Relaxed surfaces of Fe3Si (Fm-3m)

Miller indices refer to the conventional cell with roughly a = 5.7 Å. A slab's termination, or an adsorbate's site, needn't be the most stable one. Unless it was free, the lattice is the bulk crystal's, which may come from another functional.

A (110) slab with C added as an adsorbate (CFe30Si10, net moment 58.8 μB), relaxed in RPBE with the first 24 atoms held:
41
Lattice="3.9932 5.6472 0 -3.9932 5.6472 0 0 0 22.1264" pbc="T T F"
Fe 0 0 5.782
Si 0 2.824 5.804
Fe -1.997 4.188 5.815
Fe 1.997 4.188 5.815
Fe 0 5.647 5.782
Fe -1.997 7.107 5.815
Fe 1.997 7.107 5.815
Si 0 8.471 5.804
Fe 0 1.399 7.79
Fe -1.997 2.824 7.827
Fe 1.997 2.824 7.827
Fe 0 4.248 7.79
Si -1.997 5.647 7.817
Si 1.997 5.647 7.817
Fe 0 7.046 7.79
Fe 0 9.896 7.79
Fe 0 0 9.813
Si 0 2.824 9.813
Fe -1.997 4.233 9.813
Fe 1.997 4.233 9.813
Fe 0 5.647 9.813
Fe -1.997 7.061 9.813
Fe 1.997 7.061 9.813
Si 0 8.471 9.813
Fe 0 4.259 11.817
Si -1.984 5.65 11.797
Si 1.984 5.65 11.797
Fe 0 7.053 11.831
Fe -2.002 8.461 11.791
Fe 2.002 8.461 11.791
Fe 0 9.881 11.812
Fe 0 1.381 12.002
Fe -2.022 4.214 13.756
Fe 2.022 4.214 13.756
Fe 0 5.724 13.847
Fe -2.116 7.107 13.841
Fe 2.116 7.107 13.841
Si 0 8.406 13.817
Fe 0 10.944 13.95
Si 0 3.21 13.954
C 0 1.398 14.321
